Relaxed crystal structures

La4Ru2I (R-3m), relaxed in r2SCAN+rVV10:
{"group": "R-3m", "cell": {"a": 4.177, "c": 43.438}, "sites": [["La", "6c", 0, 0, 0.1277], ["La", "6c", 0, 0, 0.274], ["Ru", "6c", 0, 0, 0.429], ["I", "3a", 0, 0, 0]]}

La4Ru2Cl (R-3m), relaxed in r2SCAN+rVV10:
{"group": "R-3m", "cell": {"a": 4.125, "c": 41.617}, "sites": [["La", "6c", 0, 0, 0.1256], ["La", "6c", 0, 0, 0.2804], ["Ru", "6c", 0, 0, 0.4244], ["Cl", "3a", 0, 0, 0]]}

La4Ru2Cl (R-3m), relaxed in r2SCAN+rVV10:
{"group": "R-3m", "cell": {"a": 4.169, "c": 40.064}, "sites": [["La", "6c", 0, 0, 0.1281], ["La", "6c", 0, 0, 0.3875], ["Ru", "6c", 0, 0, 0.2387], ["Cl", "3a", 0, 0, 0]]}

Ba4As2I (R-3m), relaxed in r2SCAN+rVV10:
{"group": "R-3m", "cell": {"a": 4.773, "c": 49.198}, "sites": [["Ba", "6c", 0, 0, 0.1193], ["Ba", "6c", 0, 0, 0.2837], ["As", "6c", 0, 0, 0.4177], ["I", "3a", 0, 0, 0]]}

La4Ir2I (R-3m), relaxed in r2SCAN+rVV10:
{"group": "R-3m", "cell": {"a": 4.24, "c": 44.215}, "sites": [["La", "6c", 0, 0, 0.1252], ["La", "6c", 0, 0, 0.2755], ["Ir", "6c", 0, 0, 0.4254], ["I", "3a", 0, 0, 0]]}

La4Ir2Br (R-3m), relaxed in r2SCAN+rVV10:
{"group": "R-3m", "cell": {"a": 4.21, "c": 43.206}, "sites": [["La", "6c", 0, 0, 0.1239], ["La", "6c", 0, 0, 0.279], ["Ir", "6c", 0, 0, 0.4228], ["Br", "3a", 0, 0, 0]]}

La4Pt2I (R-3m), relaxed in r2SCAN+rVV10:
{"group": "R-3m", "cell": {"a": 4.257, "c": 44.844}, "sites": [["La", "6c", 0, 0, 0.1268], ["La", "6c", 0, 0, 0.2769], ["Pt", "6c", 0, 0, 0.4249], ["I", "3a", 0, 0, 0]]}

La4Si2I (R-3m), relaxed in r2SCAN+rVV10:
{"group": "R-3m", "cell": {"a": 4.382, "c": 43.306}, "sites": [["La", "6c", 0, 0, 0.1292], ["La", "6c", 0, 0, 0.2792], ["Si", "6c", 0, 0, 0.4234], ["I", "3a", 0, 0, 0]]}

La4Si2I (R-3m), no spin, relaxed in r2SCAN+rVV10:
{"group": "R-3m", "cell": {"a": 4.348, "c": 44.732}, "sites": [["La", "6c", 0, 0, 0.1254], ["La", "6c", 0, 0, 0.3855], ["Si", "6c", 0, 0, 0.2451], ["I", "3a", 0, 0, 0]]}
